Relaxed point defects in As3P2In5 (C2)

Each is one defect in a periodic cell, named by the atoms that it adds and removes. Nearby atoms may have rearranged, and its site needn't be the most stable one. Unless it was free, the lattice is the bulk crystal's, which may come from another functional.

One interstitial P atom (As15In25P11, charge -1), loosely relaxed in r2SCAN:
51
Lattice="-6.7373 0 6.7321 -6.7417 0 -6.7361 0.0022 -15.0659 6.7341" pbc="T T T"
In -5.947 -1.536 -4.831
As -5.408 -6.137 -2.651
As -5.401 -0.023 -2.733
In -7.449 -4.582 -2.063
P -10.257 -0.929 -1.129
In -4.644 -1.509 -0.676
In -4.691 -7.632 -0.628
As -6.802 -9.054 -0.01
As -6.616 -3.157 -0.023
In -8.839 -7.509 0.604
In -2.093 -4.546 0.636
In -8.799 -1.928 0.639
P -10.761 -9.014 1.316
P -4.025 -6.096 1.311
P -4.036 -0.023 1.32
P -4.142 -11.872 1.462
P -10.832 -3.237 1.462
In -6.059 -4.73 2.008
In -6.116 -10.456 2.102
As -8.165 -12.012 2.568
As -1.284 -3.043 2.612
As -8.17 -0.119 2.558
As -1.393 -9.028 2.679
As -8.171 -6.101 2.705
In -3.378 -1.61 3.232
In -3.393 -13.524 3.27
In -10.157 -10.479 3.324
In -3.37 -7.449 3.365
In -10.16 -4.548 3.497
As -5.437 -3.153 3.956
As -5.385 -8.971 4.113
In -7.391 -13.458 4.598
In -0.784 -10.589 4.698
In -7.409 -1.532 4.658
In -7.513 -7.604 4.759
P -2.735 -12.098 5.333
P -9.477 -9.118 5.39
P -2.722 -6.001 5.373
P -9.409 -3.014 5.403
P -9.173 -14.171 6.149
In -11.465 -13.182 6.079
In -4.614 -10.53 6.098
In -4.719 -4.541 6.076
As -13.387 -15.009 6.647
As -6.668 -11.982 6.704
As -6.779 -6.058 6.733
In -2.054 -13.62 7.293
In -8.81 -10.589 7.394
In -6.1 -13.678 8.638
In -6.033 -7.6 8.725
As -5.481 -12.013 10.626

One interstitial P atom (As15In25P11, charge -3), loosely relaxed in r2SCAN:
51
Lattice="-6.7373 0 6.7321 -6.7417 0 -6.7361 0.0022 -15.0659 6.7341" pbc="T T T"
In -5.999 -1.54 -4.794
As -5.353 -0.002 -2.72
In -7.203 -4.414 -2.263
P -9.09 -5.744 -1.468
P -2.788 -2.906 -1.398
In -4.689 -7.525 -0.64
In -4.68 -1.413 -0.627
As -6.82 -9.003 -0.052
As -6.703 -2.97 -0.067
In -8.99 -7.525 0.603
In -2.369 -4.383 0.628
In -8.826 -1.562 0.622
P -10.789 -3.071 1.273
P -4.152 -6.028 1.392
P -10.545 -9.39 1.781
In -6.097 -10.596 1.901
In -6.119 -4.548 1.977
As -1.401 -2.863 2.584
As -8.039 -12.177 2.741
As -1.313 -8.95 2.708
As -8.122 -6.065 2.68
As -8.122 -0.005 2.668
In -10.054 -4.428 3.335
In -3.365 -13.44 3.396
In -3.415 -1.418 3.42
In -3.365 -7.363 3.538
In -9.997 -10.72 3.725
As -5.426 -9.108 3.893
As -11.986 -6.069 3.937
As -12.157 -12.146 4.142
As -5.373 -3.083 4.071
In -0.718 -10.555 4.69
In -7.43 -1.571 4.708
In -7.385 -13.623 4.795
In -7.387 -7.502 4.839
P -9.432 -15.058 5.425
P -2.742 -11.988 5.414
P -9.4 -9.035 5.54
In -4.671 -4.798 6.101
In -11.414 -13.61 6.152
In -4.599 -10.278 6.219
P -4.588 -7.459 6.293
As -0.037 -15.055 6.722
As -6.692 -11.971 6.744
As -7.091 -5.808 6.858
In -2.109 -13.517 7.384
In -8.794 -10.528 7.503
P -4.05 -15.031 8.112
P -10.779 -12.067 8.071
In -5.811 -7.666 8.568
In -6.044 -13.553 8.74

One interstitial P atom (As15In25P11, charge +2, atomic moments summing to 0.5 μB), relaxed in r2SCAN:
51
Lattice="-6.7373 0 6.7321 -6.7417 0 -6.7361 0.0022 -15.0659 6.7341" pbc="T T T"
In -5.965 -1.494 -4.709
As -8.035 -2.997 -4.013
As -5.565 -6.172 -2.643
In -7.552 -4.581 -1.978
P -2.76 -3.017 -1.24
In -4.671 -7.64 -0.651
In -4.672 -1.435 -0.579
As -6.763 -9.053 0.013
As -6.843 -3.059 0.082
In -8.819 -1.124 0.53
In -8.828 -7.545 0.599
In -2.017 -4.508 0.708
P -10.759 -9.039 1.329
P -3.897 -6.143 1.279
P -10.571 -3.111 1.332
P -8.436 -3.576 1.917
In -6.032 -10.598 1.998
In -5.735 -4.679 2.081
As -8.104 -12.063 2.627
As -8.16 -5.931 2.621
In -10.081 -10.477 3.335
In -3.341 -7.55 3.343
In -3.321 -1.421 3.328
In -3.372 -13.413 3.38
In -10.373 -4.563 3.682
As -12.108 -11.996 4.043
As -5.388 -9.041 4.021
As -5.345 -15.051 4.067
As -5.294 -3.02 4.058
In -7.497 -1.658 4.588
In -7.417 -13.533 4.67
In -0.725 -10.58 4.723
In -7.419 -7.553 4.777
P -9.491 -14.922 5.253
P -9.417 -9.044 5.346
P -2.738 -6.094 5.348
P -2.698 -12.042 5.412
In -11.484 -13.521 6.071
In -4.658 -10.536 6.087
In -4.612 -4.567 6.073
As -6.728 -0.102 6.647
As -6.724 -12.044 6.713
As -6.709 -5.989 6.753
In -2.028 -13.605 7.34
In -8.82 -10.581 7.328
P -10.787 -12.059 8.049
P -4.026 -15.027 8.098
In -6.048 -7.646 8.682
In -5.992 -13.525 8.75
As -8.084 -14.97 9.447
As -8.104 -9.106 9.382

One interstitial P atom (As15In25P11, charge -2, atomic moments summing to 0.6 μB), loosely relaxed in r2SCAN:
51
Lattice="-6.7373 0 6.7321 -6.7417 0 -6.7361 0.0022 -15.0659 6.7341" pbc="T T T"
In -6.003 -1.531 -4.793
In -7.297 -4.394 -2.28
P -9.154 -5.799 -1.477
P -2.793 -2.895 -1.423
In -4.694 -7.51 -0.631
In -4.697 -1.418 -0.637
As -6.717 -2.992 -0.074
As -6.781 -9.024 -0.033
In -8.851 -7.499 0.647
In -2.3 -4.404 0.553
In -8.814 -1.55 0.612
P -4.055 -12.047 1.348
P -10.782 -3.049 1.279
P -4.11 -6.013 1.367
P -10.568 -9.394 1.684
In -6.067 -10.549 1.98
In -6.075 -4.532 1.984
As -1.413 -2.865 2.537
As -8.065 -12.114 2.731
As -1.313 -8.988 2.704
As -8.099 -6.033 2.708
As -8.125 -0.01 2.659
In -10.074 -4.422 3.324
In -3.373 -13.461 3.372
In -3.42 -1.411 3.402
In -3.324 -7.375 3.462
In -10.068 -10.698 3.698
As -5.371 -15.063 4.006
As -5.379 -9.052 4.001
As -12.023 -6.03 3.984
As -5.37 -3.067 4.078
In -0.739 -10.569 4.714
In -7.435 -1.555 4.702
In -7.42 -13.618 4.753
In -7.431 -7.526 4.815
P -9.446 -15.056 5.413
P -2.738 -12.03 5.4
P -9.432 -9.03 5.507
In -4.646 -4.74 6.123
In -11.418 -13.598 6.153
In -4.615 -10.416 6.211
P -4.467 -7.496 6.521
As -0.034 -15.05 6.719
As -6.731 -12.004 6.729
As -7.009 -5.874 6.831
In -2.098 -13.522 7.392
In -8.807 -10.534 7.469
P -4.055 -15.029 8.097
In -6.055 -13.567 8.728
In -5.843 -7.644 8.684
As -5.444 -12.15 10.867

One interstitial As atom (As16In25P10, charge +1), loosely relaxed in r2SCAN:
51
Lattice="-6.7373 0 6.7321 -6.7417 0 -6.7361 0.0022 -15.0659 6.7341" pbc="T T T"
In -6.031 -1.471 -4.733
As -8.07 -2.993 -4.024
As -5.505 -6.142 -2.648
In -7.507 -4.559 -1.995
P -2.734 -3.008 -1.247
In -4.666 -7.618 -0.637
In -4.615 -1.393 -0.612
As -6.749 -9.066 -0.003
As -6.71 -2.994 -0.034
In -8.812 -7.57 0.628
In -8.832 -1.199 0.568
In -2.033 -4.511 0.7
P -3.916 -6.129 1.312
P -10.768 -3.03 1.313
As -8.47 -3.777 1.675
In -6.022 -10.586 2.006
In -5.782 -4.648 2.061
As -8.092 -12.054 2.646
As -8.123 -6.098 2.702
In -10.083 -10.477 3.344
In -3.326 -1.407 3.34
In -3.375 -13.425 3.385
In -3.333 -7.493 3.407
In -10.32 -4.502 3.623
As -5.364 -15.03 4.047
As -12.1 -12.01 4.043
As -5.36 -9.045 4.039
As -5.286 -3.023 4.038
In -7.489 -1.682 4.548
In -7.427 -13.53 4.703
In -0.715 -10.589 4.71
In -7.415 -7.61 4.819
P -9.479 -14.943 5.291
P -2.699 -12.037 5.407
P -9.431 -9.068 5.379
P -2.72 -6.041 5.415
In -11.481 -13.539 6.08
In -4.657 -10.545 6.092
In -4.661 -4.533 6.091
As -6.758 -0.081 6.618
As -6.732 -12.03 6.736
As -6.722 -6.01 6.764
In -2.017 -13.58 7.341
In -8.834 -10.576 7.362
P -4.008 -15.006 8.101
P -10.791 -12.067 8.061
P -4.023 -9.053 8.067
In -6.034 -7.633 8.709
In -5.992 -13.536 8.753
As -8.089 -14.971 9.438
As -8.113 -9.078 9.404

One interstitial As atom (As16In25P10, charge +3), relaxed in r2SCAN:
51
Lattice="-6.7373 0 6.7321 -6.7417 0 -6.7361 0.0022 -15.0659 6.7341" pbc="T T T"
In -6.033 -1.308 -4.702
As -8.088 -3.015 -4.034
In -7.487 -4.552 -1.858
P -9.43 -6.074 -1.329
P -2.701 -2.939 -1.31
In -4.682 -1.461 -0.625
In -4.651 -7.636 -0.539
As -6.741 -14.99 -0.032
As -6.755 -9.047 0.018
As -6.733 -2.979 0.061
In -2.186 -4.511 0.595
In -8.818 -7.558 0.663
In -8.761 -1.42 0.657
P -10.733 -9.079 1.34
P -4.043 -6.043 1.35
P -10.837 -3.046 1.385
In -6.013 -10.593 2.032
In -6.007 -4.567 2.014
As -12.785 -4.491 2.02
As -8.096 -12.042 2.703
As -1.393 -9.069 2.717
As -8.062 -6.045 2.694
In -3.358 -13.426 3.384
In -10.106 -10.499 3.369
In -3.352 -7.464 3.369
In -3.461 -1.292 3.39
In -9.948 -4.435 3.461
As -12.111 -12.046 4.041
As -12.097 -6.024 4.025
As -5.373 -2.976 4.001
As -5.352 -14.991 4.107
As -5.33 -9.045 4.068
In -7.469 -7.691 4.64
In -7.456 -13.555 4.745
In -0.703 -10.603 4.747
In -7.433 -1.499 4.741
P -9.44 -15.042 5.413
P -2.697 -12.035 5.406
P -9.452 -9.062 5.405
In -4.57 -4.492 5.947
In -11.387 -13.5 6.096
In -4.653 -10.573 6.105
As -6.735 -12.038 6.748
As -6.711 -6 6.745
In -2.069 -13.509 7.385
In -8.801 -10.562 7.396
P -4.022 -15.022 8.058
P -10.759 -12.035 8.088
In -6.032 -13.582 8.749
In -6.019 -7.745 8.742
As -8.119 -15.037 9.46

One interstitial As atom (As16In25P10, charge -1), loosely relaxed in r2SCAN:
51
Lattice="-6.7373 0 6.7321 -6.7417 0 -6.7361 0.0022 -15.0659 6.7341" pbc="T T T"
In -5.991 -1.577 -4.76
As -6.229 -6.948 -2.149
In -7.44 -4.526 -1.991
In -4.619 -1.49 -0.708
In -4.455 -7.611 -0.486
As -6.696 -9.107 0.042
As -6.672 -2.984 -0.019
In -8.763 -7.514 0.534
In -8.758 -1.433 0.514
In -1.994 -4.481 0.663
P -10.668 -2.909 1.242
P -10.718 -9.033 1.292
P -3.933 -5.99 1.382
In -6.031 -10.656 2.022
In -5.953 -4.545 1.986
As -8.024 -6.035 2.58
As -8.123 -12.078 2.667
As -1.41 -2.921 2.701
As -12.213 -5.095 2.893
In -3.339 -13.477 3.326
In -10.12 -10.47 3.321
In -9.854 -4.315 3.324
In -3.409 -1.363 3.281
In -3.313 -7.453 3.382
As -5.34 -15.062 3.988
As -5.329 -9.057 3.996
As -5.351 -2.996 4.03
In -7.428 -7.589 4.598
In -7.422 -13.609 4.673
In -0.703 -10.539 4.69
In -7.402 -1.508 4.678
P -9.444 -15.011 5.306
P -2.69 -12.039 5.347
P -9.363 -9.104 5.337
P -2.784 -5.963 5.383
P -9.361 -2.971 5.412
In -11.412 -13.555 6.041
In -4.65 -10.541 6.061
In -4.731 -4.517 6.137
As -6.804 -6.084 6.614
As -6.73 -12.05 6.674
In -2.054 -13.546 7.322
In -8.831 -10.607 7.331
P -4.044 -15.013 7.993
P -10.778 -12.093 8.029
In -6.023 -13.567 8.687
In -5.981 -7.605 8.672
As -8.124 -9.086 9.317
As -8.083 -15.054 9.363
As -5.379 -12.041 10.732
As -6.721 -15.058 13.442

One interstitial As atom (As16In25P10, charge -3), loosely relaxed in r2SCAN:
51
Lattice="-6.7373 0 6.7321 -6.7417 0 -6.7361 0.0022 -15.0659 6.7341" pbc="T T T"
In -5.892 -1.794 -4.788
As -5.361 -0.087 -2.746
As -5.186 -6.322 -2.344
In -7.292 -4.658 -2.185
P -9.421 -5.978 -1.337
In -4.567 -1.533 -0.665
In -4.698 -7.762 -0.346
As -6.587 -3.071 -0.098
As -13.451 -0.074 0.015
As -6.84 -9.184 0.099
In -8.402 -1.257 0.45
In -8.85 -7.53 0.588
In -1.999 -4.611 0.617
P -10.265 -2.607 1.18
P -4.013 -6.071 1.442
As -12.523 -4.564 1.983
In -6.033 -4.587 2.025
In -6.01 -10.688 2.051
As -8.188 -6.026 2.603
As -8.142 -12.062 2.664
As -1.359 -8.987 2.697
As -1.558 -2.925 2.703
In -10.192 -4.343 3.21
In -10.17 -10.474 3.336
In -3.356 -13.562 3.36
In -3.509 -1.421 3.408
In -3.411 -7.459 3.47
As -5.438 -9.08 4.024
As -12.124 -12.05 4.076
As -5.422 -3.072 4.117
In -7.394 -13.596 4.638
In -7.694 -7.714 4.557
In -0.744 -10.578 4.703
In -7.468 -1.576 4.696
P -9.415 -14.947 5.294
P -9.421 -3.069 5.346
P -2.727 -12.084 5.38
P -9.529 -9.222 5.438
In -11.404 -13.591 6.114
In -4.671 -10.531 6.086
In -4.584 -4.424 6.318
As -6.843 -6.228 6.409
As -6.71 -12.082 6.71
In -2.032 -13.608 7.356
In -8.755 -10.587 7.428
P -4.027 -15.056 8.058
P -10.737 -12.1 8.091
P -4.084 -9.014 8.068
In -5.943 -13.542 8.749
In -6.011 -7.362 8.746
As -7.982 -14.995 9.426

One interstitial As atom (As16In25P10, charge +2, atomic moments summing to 0.5 μB), loosely relaxed in r2SCAN:
51
Lattice="-6.7373 0 6.7321 -6.7417 0 -6.7361 0.0022 -15.0659 6.7341" pbc="T T T"
In -6.039 -1.281 -4.728
In -7.528 -4.576 -1.854
P -2.685 -2.982 -1.302
In -4.668 -1.501 -0.652
In -4.625 -7.645 -0.514
As -6.757 -9.059 -0.005
As -6.729 -2.995 0.048
In -8.833 -7.576 0.635
In -2.099 -4.543 0.629
In -8.738 -1.408 0.643
P -10.772 -3.011 1.344
P -4.024 -6.036 1.356
In -6.03 -10.599 2.012
In -6.008 -4.583 2.016
As -12.63 -4.205 2.41
As -8.113 -12.051 2.687
As -1.383 -9.06 2.692
As -8.046 -6.101 2.667
As -1.416 -2.975 2.702
In -3.359 -13.425 3.373
In -10.112 -10.477 3.355
In -3.372 -7.492 3.361
In -3.479 -1.306 3.396
In -9.893 -4.476 3.46
As -12.105 -12.049 4.018
As -5.363 -9.063 4.037
As -5.373 -3.008 4.021
As -5.353 -14.995 4.1
As -12.091 -6.098 4.071
In -7.464 -13.555 4.733
In -0.701 -10.601 4.713
In -7.435 -7.625 4.732
In -7.437 -1.532 4.716
P -9.451 -15.033 5.406
P -2.699 -12.032 5.396
P -9.439 -9.064 5.381
P -2.74 -6.081 5.401
In -4.655 -4.529 6.029
In -11.393 -13.496 6.083
In -4.659 -10.557 6.08
As -6.738 -12.036 6.733
As -6.737 -6.037 6.723
In -2.091 -13.52 7.375
In -8.809 -10.554 7.375
P -4.037 -15.046 8.042
P -10.767 -12.038 8.075
P -4.025 -9.07 8.064
In -6.029 -13.583 8.727
In -6.035 -7.662 8.712
As -8.11 -15.032 9.454
As -6.751 -14.986 13.4

One interstitial As atom (As16In25P10, charge -2, atomic moments summing to 0.6 μB), loosely relaxed in r2SCAN:
51
Lattice="-6.7373 0 6.7321 -6.7417 0 -6.7361 0.0022 -15.0659 6.7341" pbc="T T T"
In -5.908 -1.7 -4.771
As -5.369 -0.058 -2.732
As -5.213 -6.283 -2.381
In -7.304 -4.648 -2.106
P -9.419 -5.999 -1.337
In -4.593 -1.527 -0.675
In -4.773 -7.791 -0.388
As -6.623 -3.05 -0.069
As -13.465 -0.045 0.005
As -6.884 -9.205 0.098
In -8.472 -1.244 0.407
In -8.867 -7.53 0.616
In -2.045 -4.613 0.615
P -10.352 -2.612 1.158
P -4.036 -0.001 1.311
P -4.031 -6.09 1.395
In -6.016 -4.587 2.018
In -6.013 -10.677 2.059
As -12.297 -4.549 2.066
As -8.13 -6.048 2.635
As -8.139 -12.063 2.654
As -1.381 -9.014 2.694
As -1.47 -2.985 2.684
In -10.025 -4.307 3.239
In -3.359 -13.551 3.347
In -10.158 -10.489 3.337
In -3.411 -7.463 3.444
In -3.456 -1.46 3.35
As -5.444 -9.062 4.036
As -12.135 -12.054 4.055
As -5.399 -3.07 4.093
In -7.41 -13.577 4.64
In -0.758 -10.604 4.695
In -7.661 -7.678 4.654
In -7.438 -1.562 4.697
P -9.436 -14.948 5.244
P -2.745 -12.09 5.37
P -9.547 -9.192 5.427
P -9.402 -3.037 5.375
In -11.415 -13.58 6.093
In -4.679 -10.539 6.078
In -4.577 -4.461 6.256
As -6.806 -6.181 6.539
As -6.724 -12.079 6.712
In -2.056 -13.597 7.346
In -8.779 -10.587 7.406
P -10.75 -12.099 8.076
P -4.077 -9.037 8.07
In -5.969 -13.567 8.742
In -6.003 -7.459 8.8
As -8.017 -15.028 9.406

One interstitial In atom (As15In26P10, charge +3), relaxed in r2SCAN:
51
Lattice="-6.7373 0 6.7321 -6.7417 0 -6.7361 0.0022 -15.0659 6.7341" pbc="T T T"
In -6.025 -1.309 -4.704
In -7.505 -4.555 -1.846
P -2.705 -2.933 -1.318
In -4.678 -1.461 -0.624
In -4.641 -7.653 -0.514
As -6.762 -9.059 0.006
As -6.729 -2.976 0.052
In -2.193 -4.512 0.583
In -8.81 -7.561 0.663
In -8.736 -1.4 0.655
P -10.73 -9.074 1.343
P -4.027 -12.037 1.358
P -4.047 -6.04 1.356
P -10.776 -3.002 1.356
In -6.022 -10.595 2.021
In -6.01 -4.559 2.014
In -12.802 -4.504 2.036
As -8.102 -12.04 2.698
As -1.403 -9.07 2.713
As -8.059 -6.048 2.687
As -1.394 -2.991 2.718
In -3.359 -13.429 3.386
In -10.108 -10.495 3.374
In -3.361 -7.465 3.37
In -3.471 -1.27 3.41
In -9.943 -4.435 3.452
As -12.105 -12.049 4.048
As -5.371 -2.97 4.002
As -5.353 -14.993 4.107
As -5.331 -9.057 4.057
As -12.094 -6.052 4.074
In -7.47 -7.704 4.625
In -7.454 -13.546 4.737
In -0.704 -10.612 4.734
In -7.437 -1.502 4.735
P -9.438 -15.023 5.422
P -2.698 -12.037 5.409
P -9.444 -9.068 5.411
P -2.696 -6.077 5.412
In -4.567 -4.482 5.943
In -11.392 -13.504 6.107
In -4.652 -10.567 6.106
As -0.004 -14.997 6.704
As -6.726 -12.038 6.748
As -6.719 -6.024 6.701
In -2.069 -13.511 7.386
In -8.796 -10.576 7.395
P -4.02 -15.026 8.064
In -6.022 -13.573 8.75
In -6.023 -7.757 8.745
As -8.106 -15.027 9.461

One interstitial In atom (As15In26P10, charge +1), relaxed in r2SCAN:
51
Lattice="-6.7373 0 6.7321 -6.7417 0 -6.7361 0.0022 -15.0659 6.7341" pbc="T T T"
In -5.922 -1.362 -4.491
As -8.093 -3.027 -4.024
In -7.395 -4.575 -2.001
P -9.29 -6.168 -1.367
P -2.723 -3.029 -1.34
P -9.46 -0.002 -1.349
In -4.688 -7.601 -0.662
In -4.645 -1.528 -0.561
As -6.734 -15.046 0.004
As -6.731 -9.092 0.015
As -6.73 -3.034 0.016
In -8.817 -1.53 0.589
In -8.773 -7.605 0.698
In -2.275 -4.695 0.709
P -10.759 -9.062 1.354
P -4.165 -6.166 1.4
P -10.753 -3.024 1.351
In -6.021 -10.612 2.027
In -6.07 -4.585 2.031
As -8.1 -12.061 2.713
As -8.124 -6.052 2.712
In -3.356 -13.387 3.389
In -10.099 -10.48 3.377
In -3.357 -7.566 3.385
In -10.11 -4.461 3.372
In -3.361 -1.435 3.377
As -12.099 -12.061 4.046
As -5.37 -3.034 4.047
As -5.384 -9.072 4.06
As -12.087 -6.057 4.051
As -5.315 -14.939 4.231
In -7.539 -1.393 4.516
In -0.697 -10.612 4.741
In -7.459 -7.612 4.731
In -7.496 -13.56 4.775
P -2.693 -12.034 5.429
P -9.446 -9.065 5.408
In -4.452 -4.707 6.038
In -11.397 -13.548 6.089
In -4.662 -10.545 6.105
As -6.733 -12.026 6.748
As -6.736 -6.076 6.748
In -6.723 -3.036 6.76
In -2.064 -13.545 7.399
In -8.813 -10.557 7.387
P -4.002 -15.063 8.107
P -10.77 -12.05 8.072
In -5.975 -13.566 8.722
In -6.01 -7.614 8.767
As -8.151 -14.948 9.272
As -8.084 -9.088 9.428

In in place of one P atom (As15In26P9, charge -2), loosely relaxed in r2SCAN:
50
Lattice="-6.7373 0 6.7321 -6.7417 0 -6.7361 0.0022 -15.0659 6.7341" pbc="T T T"
In -6.029 -1.562 -4.733
As -5.395 -6.047 -2.668
In -7.46 -4.528 -2.011
P -9.445 -6.013 -1.343
P -2.704 -3.026 -1.334
In -9.438 -0.02 -1.332
In -4.7 -1.511 -0.725
In -4.657 -7.551 -0.649
As -6.747 -9.011 -0.029
As -6.7 -3.075 0.039
As -6.788 -15.033 0.051
In -8.812 -7.517 0.633
In -2.05 -4.55 0.623
In -8.8 -1.591 0.731
P -4.091 -0.013 1.231
P -4.006 -6.061 1.325
P -4.052 -11.972 1.387
P -10.751 -9.009 1.352
P -10.787 -3.091 1.405
In -6.023 -10.509 2.008
In -6.017 -4.64 2.008
As -8.076 -11.988 2.635
As -1.378 -3.053 2.642
As -1.376 -9.015 2.668
As -8.124 -6.057 2.696
As -8.049 -0.031 2.752
In -3.298 -13.475 3.337
In -3.415 -1.447 3.261
In -10.112 -10.485 3.358
In -3.355 -7.438 3.37
In -10.124 -4.483 3.408
As -5.297 -15.041 3.966
As -5.401 -3.073 4.003
As -5.355 -9.007 4.062
In -7.374 -13.55 4.669
In -0.726 -10.563 4.693
In -7.452 -7.589 4.728
In -7.415 -1.545 4.787
P -2.705 -12.028 5.388
P -9.445 -9.053 5.386
In -11.45 -13.488 6.14
In -4.639 -10.511 6.116
In -4.658 -4.495 6.086
As -6.685 -12.002 6.722
As -6.718 -6.044 6.712
In -2.122 -13.556 7.384
In -8.796 -10.564 7.365
In -6.025 -13.601 8.727
In -6.017 -7.566 8.742
As -5.407 -12.015 10.763

In in place of one P atom (As15In26P9, charge -1, atomic moments summing to 0.6 μB), loosely relaxed in r2SCAN:
50
Lattice="-6.7373 0 6.7321 -6.7417 0 -6.7361 0.0022 -15.0659 6.7341" pbc="T T T"
In -6.047 -1.598 -4.745
As -5.237 -0.027 -2.801
As -5.397 -6.025 -2.683
In -7.481 -4.542 -2.012
In -9.449 -0.006 -1.356
In -4.667 -7.534 -0.653
In -4.687 -1.539 -0.735
As -6.741 -9.026 -0.011
As -6.731 -3.041 0.015
In -8.815 -7.537 0.637
In -2.051 -4.563 0.621
In -8.746 -1.505 0.825
P -4.019 -6.048 1.326
P -4.055 -11.994 1.371
P -10.757 -9.032 1.368
P -10.763 -3.046 1.351
In -6.035 -10.544 2.024
In -6.019 -4.604 2.003
As -1.398 -3.056 2.649
As -8.091 -12.039 2.688
As -8.117 -6.045 2.681
In -3.42 -1.398 3.182
In -3.294 -13.437 3.348
In -10.106 -10.484 3.387
In -3.361 -7.454 3.357
In -10.116 -4.467 3.368
As -5.373 -3.036 4.002
As -12.126 -12.036 4.064
As -5.366 -9.015 4.056
In -7.25 -13.617 4.67
In -0.714 -10.561 4.701
In -7.448 -7.568 4.723
In -7.42 -1.575 4.801
P -2.707 -12.009 5.398
P -9.443 -9.027 5.389
P -2.705 -6.041 5.39
P -9.44 -3.049 5.387
In -4.654 -10.506 6.111
In -4.637 -4.5 6.063
In -11.534 -13.555 6.185
As -6.709 -12.019 6.718
As -6.702 -6.03 6.714
As -0.109 -15.063 6.811
In -2.144 -13.533 7.388
In -8.815 -10.555 7.351
P -4.116 -15.056 7.921
In -6.016 -13.569 8.74
In -6.017 -7.567 8.74
As -8.108 -9.03 9.395
As -8.024 -15.046 9.551

In in place of one As atom (As14In26P10, charge -2), loosely relaxed in r2SCAN:
50
Lattice="-6.7373 0 6.7321 -6.7417 0 -6.7361 0.0022 -15.0659 6.7341" pbc="T T T"
In -6.025 -1.58 -4.76
In -5.35 -0.004 -2.704
In -7.454 -4.534 -2.006
In -4.666 -7.522 -0.653
In -4.632 -1.518 -0.613
As -6.723 -9.016 0.016
As -6.734 -3.042 0.039
In -8.812 -7.53 0.638
In -2.075 -4.57 0.648
In -8.818 -1.518 0.649
P -4.048 -6.052 1.34
P -10.77 -3.073 1.278
P -3.974 -0.028 1.401
In -6.028 -10.615 2.005
In -6.041 -4.583 2.023
As -8.143 -12.023 2.69
As -1.358 -9.023 2.697
As -8.126 -6.041 2.701
As -1.393 -3.059 2.663
In -3.36 -13.418 3.339
In -10.117 -10.445 3.338
In -3.368 -7.47 3.361
In -10.114 -4.415 3.36
In -3.336 -1.423 3.426
As -12.104 -12.043 4.027
As -5.367 -9.054 4.036
As -12.111 -6.013 4.038
As -5.376 -3.015 4.034
In -7.49 -13.618 4.733
In -0.682 -10.559 4.742
In -7.442 -7.583 4.716
In -7.491 -1.539 4.666
P -2.655 -12.001 5.398
P -9.448 -9.012 5.368
P -2.689 -6.052 5.371
P -9.415 -3.072 5.419
P -9.512 -15.049 5.454
In -11.464 -13.557 6.11
In -4.657 -10.567 6.088
In -4.644 -4.549 6.05
As -6.753 -12.022 6.742
As -6.723 -6.044 6.723
As -6.788 -0.029 6.68
In -2.071 -13.558 7.372
In -8.787 -10.498 7.354
P -10.733 -11.985 8.015
P -4.04 -9.019 8.053
In -5.975 -13.616 8.712
In -6.018 -7.561 8.743
As -8.077 -15.028 9.377

In in place of one As atom (As14In26P10, charge -1, atomic moments summing to 0.6 μB), loosely relaxed in r2SCAN:
50
Lattice="-6.7373 0 6.7321 -6.7417 0 -6.7361 0.0022 -15.0659 6.7341" pbc="T T T"
In -6.084 -1.668 -4.736
In -5.375 -0.019 -2.709
In -7.455 -4.547 -2
In -4.666 -7.52 -0.663
In -4.526 -1.575 -0.619
As -6.72 -9.012 0.005
As -6.722 -2.99 0
As -0.031 -0.032 0
In -8.813 -7.538 0.635
In -2.076 -4.613 0.636
In -8.823 -1.492 0.637
P -4.056 -6.059 1.334
P -10.767 -3.054 1.273
P -3.996 -0.014 1.368
In -6.026 -10.597 1.996
In -6.028 -4.562 1.996
As -8.165 -11.974 2.663
As -1.364 -9.023 2.689
As -8.105 -6.036 2.678
As -1.439 -3.1 2.661
In -10.101 -4.432 3.328
In -3.309 -13.372 3.442
In -10.149 -10.431 3.351
In -3.373 -7.468 3.365
In -3.349 -1.421 3.402
As -12.112 -12.059 4.036
As -5.369 -9.056 4.037
As -12.106 -6.005 4.031
As -5.366 -3.014 4.024
In -7.503 -13.533 4.67
In -0.669 -10.543 4.73
In -7.447 -7.59 4.706
In -7.452 -1.543 4.7
P -9.475 -15.035 5.414
P -9.453 -9.024 5.38
P -2.69 -6.052 5.378
P -9.367 -3.109 5.394
P -2.648 -11.959 5.451
In -4.645 -4.547 6.046
In -11.444 -13.569 6.113
In -4.679 -10.542 6.11
As -6.76 -12.032 6.74
As -6.716 -6.051 6.708
In -2.065 -13.552 7.384
In -8.809 -10.521 7.372
P -10.753 -12.034 8.066
P -4.048 -9.007 8.067
In -6.008 -13.617 8.718
In -6.027 -7.552 8.742
As -8.11 -15.044 9.415
